Relaxed structures from a DFT study of randomly placed Cl atoms on C sites in WC (P-6m2); 5.9 per 100 lattice sites, or 12% of the C sites

They can include metastable forms, forms that only their symmetry keeps from distorting, and reference structures, such as a clean host or a free molecule. Many lattices were held, and may come from another functional. Learned potentials proposed many of the starting structures, and made any amorphous part.

A periodic cell (90 C, 12 Cl and 102 W atoms), relaxed in PBEsol with the lattice free:
204
Lattice="8.8158 -0.0017 -8.6158 5.8738 10.1676 5.7424 7.3511 -7.6338 8.6191" pbc="T T T"
W 8.711 0.061 -5.827
W 10.269 2.564 -5.77
C 7.293 -0.803 -4.324
Cl 10.237 -0.792 -4.316
C 8.765 1.739 -4.349
C 11.78 1.709 -4.338
C 10.24 4.263 -4.323
Cl 11.805 -3.463 -4.216
W 13.104 7.681 -2.957
W 5.859 0.021 -2.899
W 8.648 0.113 -2.875
W 13.345 2.471 -2.858
W 7.317 2.572 -2.9
W 10.213 2.587 -2.947
W 10.19 -2.72 -2.786
W 11.906 0.061 -2.849
W 11.66 5.136 -2.819
W 13.324 -2.579 -2.694
C 4.414 -0.812 -1.475
C 5.853 1.696 -1.465
C 8.789 1.725 -1.451
C 7.326 4.251 -1.457
C 13.142 9.342 -1.453
C 8.82 -3.443 -1.413
C 11.768 -3.449 -1.363
C 14.731 -3.421 -1.386
Cl 10.28 -0.855 -1.38
C 7.33 -0.816 -1.449
C 13.293 -0.846 -1.361
C 14.754 1.685 -1.391
C 13.251 4.221 -1.435
C 10.262 4.257 -1.445
C 11.709 6.813 -1.438
Cl 14.583 6.788 -1.447
Cl 11.731 1.769 -1.328
W 7.458 -2.488 -0.068
W 7.324 2.463 -0.093
W 8.873 5.147 -0.092
W 16.181 7.632 -0.07
W 16.058 -7.576 0.037
W 11.766 -5.114 0.045
W 14.682 -5.09 0.021
W 16.164 -2.558 0.022
W 5.883 -0.002 -0.037
W 3.012 0.064 0.003
W 16.183 2.504 0.036
W 4.409 2.563 -0.037
W 11.764 5.094 -0.009
W 10.263 7.653 -0.027
W 10.314 -2.645 0.109
W 13.241 -2.565 0.061
W 8.765 0.042 0.074
W 14.729 -0.017 0.052
W 10.183 2.617 0.073
W 13.325 2.572 0.095
W 14.701 4.998 0.071
W 13.107 7.691 0.054
W 11.86 -0.056 0.164
C 13.212 -5.935 1.448
C 16.14 -5.892 1.427
Cl 5.962 -3.368 1.399
C 17.6 -3.401 1.422
C 7.392 -0.855 1.428
C 1.446 -0.811 1.375
C 4.437 -0.823 1.378
C 2.93 1.747 1.39
C 5.9 1.685 1.396
Cl 7.335 4.22 1.362
C 4.379 4.254 1.412
C 10.3 4.281 1.445
C 8.813 6.813 1.384
C 11.737 6.802 1.428
C 14.677 6.761 1.422
C 10.279 9.338 1.411
C 8.849 -3.407 1.475
C 11.777 -3.42 1.479
C 14.69 -3.397 1.452
C 10.311 -0.879 1.468
C 13.272 -0.878 1.489
C 16.163 -0.866 1.455
C 17.619 1.65 1.463
C 8.792 1.674 1.455
C 11.793 1.683 1.471
C 14.726 1.672 1.479
C 13.249 4.228 1.456
C 16.156 4.173 1.471
W 2.938 0.099 2.727
W 4.395 -2.556 2.791
W 18.996 -2.5 2.791
W 5.99 0.027 2.791
W 10.304 2.441 2.824
W 4.431 2.463 2.776
W 11.834 5.129 2.801
W 5.843 5.191 2.839
W 8.823 5.2 2.831
W 7.324 7.579 2.767
W 10.282 7.656 2.826
W 13.19 -7.611 2.862
W 8.831 -5.092 2.888
W 11.755 -5.09 2.883
W 14.671 -5.071 2.868
W 10.307 -2.561 2.909
W 13.23 -2.557 2.899
W 16.137 -2.547 2.874
W 8.852 -0.029 2.897
W 11.778 -0.028 2.912
W 14.703 -0.018 2.9
W 17.609 -0.012 2.879
W 7.362 2.459 2.919
W 13.24 2.514 2.896
W 16.158 2.506 2.91
W 19.074 2.509 2.894
W 14.713 5.05 2.892
W 13.226 7.649 2.857
W 7.455 -2.512 2.956
W 17.639 4.95 2.985
C 8.804 6.822 4.248
Cl 7.32 9.375 4.25
C 10.291 -5.915 4.297
C 13.209 -5.919 4.299
C 5.917 -3.397 4.347
C 8.844 -3.407 4.343
C 11.759 -3.398 4.319
C 14.679 -3.384 4.31
C 10.304 -0.877 4.323
C 13.23 -0.866 4.322
C 16.144 -0.855 4.314
Cl 4.509 -0.845 4.285
C 7.399 -0.848 4.339
C 19.043 -0.85 4.296
C 8.839 1.634 4.312
C 11.776 1.641 4.302
C 5.929 1.669 4.3
C 14.691 1.673 4.327
C 17.607 1.676 4.321
C 20.525 1.714 4.295
Cl 4.329 4.229 4.266
C 7.34 4.238 4.254
Cl 10.298 4.201 4.301
C 13.293 4.2 4.284
C 16.157 4.19 4.35
C 19.102 4.202 4.341
C 5.864 6.795 4.289
C 11.794 6.803 4.268
W 10.233 7.665 5.641
W 10.353 -7.57 5.656
W 11.753 -5.076 5.729
W 13.215 -2.549 5.734
W 16.136 -2.534 5.726
W 14.683 -0.011 5.742
W 17.601 0.003 5.737
W 19.061 2.539 5.749
W 5.943 5.016 5.733
W 11.988 5.066 5.663
W 8.657 5.164 5.718
W 7.405 7.592 5.707
W 5.876 -5.098 5.783
W 8.819 -5.091 5.754
W 7.37 -2.558 5.778
W 10.289 -2.558 5.754
W 5.999 0.027 5.835
W 8.841 -0.043 5.766
W 11.768 -0.039 5.752
W 10.311 2.324 5.754
W 7.392 2.528 5.756
W 13.231 2.513 5.754
W 16.148 2.522 5.761
W 14.726 5.051 5.768
C 7.322 -5.926 7.186
C 10.302 -5.916 7.166
C 8.816 -3.401 7.187
C 11.733 -3.394 7.164
C 7.385 -0.87 7.221
C 10.287 -0.876 7.19
C 13.211 -0.846 7.165
C 16.15 -0.827 7.163
C 8.826 1.639 7.203
C 11.764 1.639 7.198
C 14.68 1.683 7.184
C 17.603 1.697 7.18
C 7.335 4.193 7.187
Cl 10.319 4.192 7.163
C 13.263 4.212 7.204
C 16.165 4.222 7.2
C 8.799 6.767 7.155
W 13.141 -2.508 8.527
W 8.804 -5.082 8.599
W 10.266 -2.553 8.602
W 8.817 -0.03 8.634
W 11.742 -0.021 8.606
W 14.677 0.004 8.585
W 13.219 2.519 8.614
W 16.146 2.54 8.602
W 8.722 4.993 8.637
W 10.279 2.43 8.694
W 11.833 5.033 8.756
C 10.264 -0.844 10.044
C 13.195 -0.842 10.012
C 14.676 1.702 10.034
C 11.733 1.657 10.056
C 10.278 4.178 10.077
C 13.244 4.232 10.073
W 13.125 2.583 11.421
W 11.732 -0.003 11.47

A periodic cell (90 C, 12 Cl and 102 W atoms), relaxed in PBEsol with the lattice free:
204
Lattice="-5.8755 10.1816 -2.8718 -5.8704 0.0019 11.4833 10.2719 7.6298 5.7421" pbc="T T T"
C -4.417 9.366 -1.454
W -2.942 4.973 -0.071
W -4.471 7.586 -0.129
W -5.957 10.245 -0.073
W -2.877 10.223 -0.084
W -1.472 2.523 0.005
W -1.472 7.741 -0.015
W -1.468 12.64 0.021
C -0.008 1.712 1.418
C -1.505 4.183 1.432
C 1.457 4.222 1.427
Cl -2.965 6.712 1.427
C -0.003 6.795 1.426
Cl -4.447 9.341 1.408
C -1.441 9.36 1.411
C 1.487 9.365 1.429
C 0.04 11.828 1.411
C -2.942 11.861 1.42
C -7.343 9.374 1.457
C 1.496 14.386 1.455
W -1.385 12.676 2.74
W 1.464 2.537 2.85
W -0.033 4.995 2.808
W 1.521 7.69 2.816
W 1.492 12.626 2.813
W 3.005 15.318 2.816
W -1.486 2.527 2.871
W -2.946 4.982 2.945
W 2.833 5.142 2.915
W -1.477 7.728 2.869
W 4.324 7.692 2.933
W -2.852 10.127 2.867
W -5.944 10.243 2.934
W 0.02 10.176 2.867
W 2.947 10.188 2.873
W 4.409 12.719 2.865
W -4.477 7.589 3.005
C -2.942 1.694 4.309
C -0.034 1.703 4.291
C -4.415 4.218 4.327
C -1.479 4.199 4.321
C 1.409 4.23 4.281
C 4.382 4.243 4.274
C -5.878 6.767 4.336
C -2.946 6.771 4.328
Cl 0.001 6.763 4.328
C 2.908 6.828 4.319
C 5.854 6.85 4.311
C -4.409 9.335 4.326
C -1.461 9.324 4.324
C 1.495 9.329 4.311
C 4.391 9.342 4.329
C -7.346 9.363 4.316
C 7.332 9.354 4.338
C 5.846 11.832 4.297
C -5.909 11.908 4.318
Cl -2.981 11.884 4.312
C 0.035 11.852 4.322
C 2.97 11.858 4.305
Cl 1.477 14.444 4.301
C 4.374 14.406 4.284
Cl -1.492 14.464 4.281
C 2.931 16.98 4.295
W 5.859 5.204 5.631
W -2.927 0.016 5.748
W -4.399 2.545 5.74
W -1.498 2.539 5.744
W 1.379 2.575 5.673
W -5.871 5.082 5.742
W 2.831 5.135 5.683
W -7.268 7.69 5.685
W 0.007 10.098 5.702
W -8.803 10.189 5.734
W -5.865 10.2 5.744
W 4.417 12.712 5.749
W -0.034 4.999 5.806
W -2.944 5.081 5.751
W -4.411 7.628 5.759
W 4.397 7.646 5.763
W 7.341 7.645 5.767
W -1.543 7.655 5.818
W 1.531 7.683 5.811
W -2.94 10.112 5.816
W 2.946 10.18 5.753
W 5.859 10.165 5.757
W -1.476 12.736 5.824
W 1.58 12.665 5.757
W -4.496 12.767 5.801
W 3.006 15.325 5.817
W -0.001 15.369 5.883
C -2.941 1.699 7.18
C -4.396 4.222 7.162
C -1.504 4.225 7.195
C 1.43 4.243 7.177
C -5.868 6.795 7.179
C -2.944 6.772 7.179
C -0.014 6.78 7.177
C 2.926 6.795 7.193
C 5.87 6.81 7.189
C -10.273 9.346 7.176
C -4.402 9.341 7.179
C -1.466 9.314 7.207
C 1.479 9.328 7.198
C 4.404 9.326 7.187
C 7.329 9.318 7.182
C -7.327 9.365 7.154
C 5.871 11.839 7.18
C -5.887 11.864 7.17
C -2.962 11.878 7.2
C 2.98 11.867 7.196
C -1.48 14.438 7.204
C 1.505 14.439 7.217
C 4.414 14.412 7.196
Cl 0.034 11.844 7.275
W -5.876 4.988 8.536
W -7.35 12.641 8.534
W -4.396 2.544 8.6
W -1.494 2.545 8.602
W -2.953 5.084 8.598
W -0.031 5.095 8.596
W -1.474 7.625 8.611
W 1.464 7.634 8.604
W 4.403 7.64 8.613
W 7.339 7.642 8.62
W -4.341 7.682 8.55
W -7.333 7.75 8.591
W -8.814 10.185 8.585
W -5.857 10.187 8.6
W -2.934 10.192 8.629
W 2.949 10.176 8.614
W 5.865 10.162 8.617
W -4.423 12.714 8.622
W 4.421 12.706 8.624
W -2.943 15.199 8.569
W 0.003 15.279 8.634
W 2.937 15.288 8.628
W 2.855 5.144 8.664
W -0.003 10.075 8.691
W -1.546 12.754 8.696
W 1.571 12.775 8.691
C -2.95 1.687 10.03
C -7.325 4.18 10.034
C -4.428 4.217 10.029
C -1.496 4.232 10.035
C 1.453 4.229 10.034
Cl -5.848 6.741 10.03
C -8.812 6.782 10.006
C -2.958 6.81 10.016
C -0.018 6.8 10.02
C 2.947 6.805 10.045
C -4.382 9.346 10.038
C 1.486 9.349 10.033
C 4.415 9.34 10.033
C -7.32 9.374 10.019
C -8.805 11.872 10.024
C -5.873 11.862 10.035
C 0.004 17 10.04
C -5.856 1.713 10.059
C 5.893 6.827 10.07
C -1.491 9.332 10.052
C -0.01 11.85 10.055
C 2.975 11.847 10.054
C -2.95 11.872 10.063
C -4.402 14.399 10.051
C -1.491 14.42 10.053
C 1.479 14.44 10.066
W 0.06 5.047 11.351
W -3.033 5.138 11.404
W -1.545 7.681 11.42
W 1.465 7.729 11.354
W 4.48 7.687 11.426
W 1.467 12.613 11.428
W -0.078 15.327 11.42
W -5.865 0.023 11.479
W -4.4 2.544 11.467
W -5.892 4.986 11.534
W -4.347 7.694 11.527
W -5.846 10.18 11.461
W -2.933 10.194 11.486
W -0.013 10.169 11.496
W 2.953 10.163 11.483
W -4.4 12.713 11.475
W -1.457 12.716 11.494
W -2.935 15.186 11.537
Cl -1.503 4.237 12.894
C -2.947 6.808 12.913
Cl -0.014 6.808 12.915
Cl 2.952 6.802 12.92
C -1.487 9.34 12.92
C 1.465 9.334 12.919
C 4.426 9.332 12.912
C -0.002 11.842 12.918
C 2.925 11.822 12.902
C -2.916 11.864 12.911
C -1.457 14.417 12.912
Cl 1.45 14.393 12.879
W 4.484 7.691 14.415
W -0.016 10.167 14.36
W 2.942 10.155 14.352
W 1.468 12.617 14.396
W -0.066 15.316 14.387
W 0.08 5.043 14.456
W 1.468 7.74 14.485
C 2.958 6.813 15.792

A periodic cell (90 C, 12 Cl and 102 W atoms), relaxed in PBEsol with the lattice free:
204
Lattice="-7.3493 7.6316 5.7413 -10.2802 -7.6253 -2.8676 1.4699 -7.6317 11.4826" pbc="T T T"
C -10.252 -5.973 -1.445
W -8.87 -5.038 -0.06
W -10.26 -7.629 0.01
W -11.653 -5.142 0.007
W -5.79 -5.13 0.003
W -7.419 -2.499 0.063
W -4.351 -2.498 0.057
C -8.782 -8.481 1.449
C -14.697 -3.362 1.45
C -11.748 -3.397 1.419
C -8.823 -3.397 1.448
C -5.885 -3.377 1.442
C -10.288 -0.847 1.432
C -7.313 -0.843 1.42
C -4.42 -0.827 1.426
C -1.451 -0.818 1.423
C -10.266 -5.934 1.454
Cl -7.367 -5.929 1.474
C -2.956 -3.38 1.467
W -8.731 -0.05 2.741
W -7.268 2.506 2.726
W -10.292 -2.614 2.823
W -4.492 -2.494 2.834
W -1.455 -2.448 2.769
W -2.942 -0.078 2.82
W -11.832 0.029 2.803
W -4.479 2.598 2.803
W -8.729 -10.13 2.939
W -7.341 -7.699 2.942
W -10.275 -7.619 2.887
W -13.205 -2.541 2.879
W -7.355 -2.544 2.888
W -17.607 -0.014 2.857
W -14.696 0.011 2.856
W -5.864 0.013 2.871
W -11.693 -5.057 2.954
W -8.881 -5.049 2.961
W -5.808 -5.03 2.951
C -10.257 -11.021 4.339
C -5.885 -8.487 4.305
C -11.749 -8.426 4.345
C -8.81 -8.448 4.329
C -13.23 -5.922 4.325
C -10.287 -5.944 4.341
C -7.342 -5.918 4.317
C -4.403 -5.932 4.321
C -14.651 -3.37 4.33
C -11.741 -3.398 4.325
C -8.827 -3.391 4.336
C -5.89 -3.36 4.327
Cl -2.951 -3.406 4.334
C -13.226 -0.852 4.295
Cl -10.299 -0.854 4.318
C -7.33 -0.851 4.31
C -16.148 -0.822 4.3
C -4.425 -0.849 4.316
C -1.468 -0.846 4.322
C -14.689 1.693 4.298
C -11.771 1.689 4.29
Cl -8.824 1.701 4.299
C -5.872 1.71 4.303
Cl -2.968 1.692 4.34
C -10.29 4.246 4.309
Cl -7.334 4.258 4.3
W -8.737 -10.126 5.689
W -7.347 -7.608 5.746
W -4.497 -7.582 5.683
W -16.075 -2.498 5.701
W -7.358 -2.545 5.748
W -14.688 -0.064 5.684
W -13.234 -7.602 5.765
W -10.285 -7.624 5.757
W -2.94 -5.187 5.818
W -14.683 -5.073 5.771
W -11.763 -5.099 5.76
W -8.811 -5.092 5.754
W -5.881 -5.071 5.756
W -10.288 -2.636 5.808
W -13.201 -2.541 5.752
W -4.49 -2.499 5.814
W -2.949 -0.075 5.821
W -11.838 0.034 5.808
W -5.864 0.008 5.751
W -10.357 2.586 5.804
W -4.481 2.597 5.819
W -8.881 5.129 5.793
W -5.793 5.14 5.796
W -1.463 -2.452 5.88
W -8.731 -0.054 5.87
W -7.266 2.501 5.869
C -7.328 -11.012 7.145
C -8.786 -13.597 7.164
Cl -10.286 -11.018 7.177
C -11.782 -8.439 7.167
C -8.793 -8.447 7.158
C -5.891 -8.439 7.161
Cl -2.952 -8.43 7.169
C -10.298 -5.955 7.174
C -1.456 -5.978 7.195
C -13.228 -5.92 7.185
C -7.334 -5.932 7.162
C -4.436 -5.927 7.2
C -14.668 -3.375 7.186
C -11.778 -3.415 7.183
C -8.811 -3.411 7.194
C -5.884 -3.391 7.18
C -2.973 -3.396 7.192
C -13.24 -0.86 7.192
C -10.304 -0.858 7.188
C -7.304 -0.852 7.195
C -4.425 -0.838 7.205
C -11.766 1.695 7.213
C -8.812 1.664 7.202
C -5.847 1.676 7.219
C -7.313 4.254 7.192
W -5.933 -10.108 8.531
W -8.822 -5.183 8.541
W -10.268 -12.918 8.609
W -7.341 -12.708 8.593
W -8.655 -10.066 8.6
W -11.931 -10.05 8.599
W -13.236 -7.597 8.613
W -10.294 -7.644 8.608
W -7.345 -7.604 8.604
W 0.021 -5.175 8.559
W -14.689 -5.075 8.616
W -11.758 -5.096 8.61
W -5.883 -5.073 8.613
W -2.942 -5.089 8.622
W -13.218 -2.551 8.613
W -10.365 -2.513 8.558
W -7.268 -2.505 8.552
W -4.418 -2.54 8.623
W -1.551 -2.498 8.573
W -11.771 -0.004 8.623
W -8.817 -0.027 8.631
W -5.858 0.001 8.631
W -10.279 2.45 8.58
W -7.339 2.454 8.588
W -4.489 -7.578 8.674
W -1.396 -7.605 8.676
Cl -10.301 -11 10.004
C -7.332 -10.987 10.034
Cl -4.445 -11.003 10.036
C -8.801 -8.454 10.049
C -2.927 -8.475 10.041
C -10.29 -5.965 10.029
C -1.467 -5.955 10.046
C -13.235 -5.923 10.042
C -7.347 -5.945 10.038
C -11.778 -3.409 10.032
Cl -8.795 -3.411 10.013
C -5.87 -3.375 10.042
C -2.975 -3.383 10.025
C -10.315 -0.855 10.045
C -7.308 -0.851 10.039
C -4.409 -0.836 10.045
C -8.803 1.668 10.05
C -5.898 -8.461 10.055
C -11.783 -8.447 10.053
C -4.41 -5.912 10.052
C -14.656 -3.39 10.052
C -5.865 1.681 10.06
Cl -7.322 4.237 10.07
W -5.882 -5.074 11.449
W -8.737 0.015 11.419
W -11.82 -10.131 11.541
W -8.758 -10.124 11.532
W -13.228 -7.609 11.474
W -10.295 -7.643 11.463
W -7.34 -7.621 11.458
W -4.402 -7.629 11.471
W -1.477 -7.634 11.481
W -8.822 -5.188 11.504
W -14.688 -5.084 11.472
W -11.766 -5.097 11.457
W -2.924 -5.078 11.465
W -10.392 -2.597 11.464
W -13.22 -2.541 11.467
W -7.268 -2.495 11.519
W -4.424 -2.532 11.464
W -5.853 0 11.479
W -7.331 2.452 11.548
C -14.668 -8.467 12.915
C -11.772 -8.467 12.91
C -10.317 -5.961 12.876
C -1.476 -5.961 12.932
C -13.236 -5.94 12.898
C -7.337 -5.948 12.883
C -4.389 -5.942 12.861
C -11.776 -3.407 12.903
C -8.825 -3.403 12.862
C -5.854 -3.373 12.896
C -2.961 -3.369 12.894
C -7.321 -0.824 12.91
C -4.401 -0.824 12.906
C -5.845 1.666 12.921
W -11.77 -5.163 14.276
W -8.895 -5.058 14.274
W -10.198 -2.595 14.344
W -7.414 -2.498 14.286
W -4.344 -2.482 14.285
W -5.855 -0.017 14.346
C -7.332 -0.855 15.794
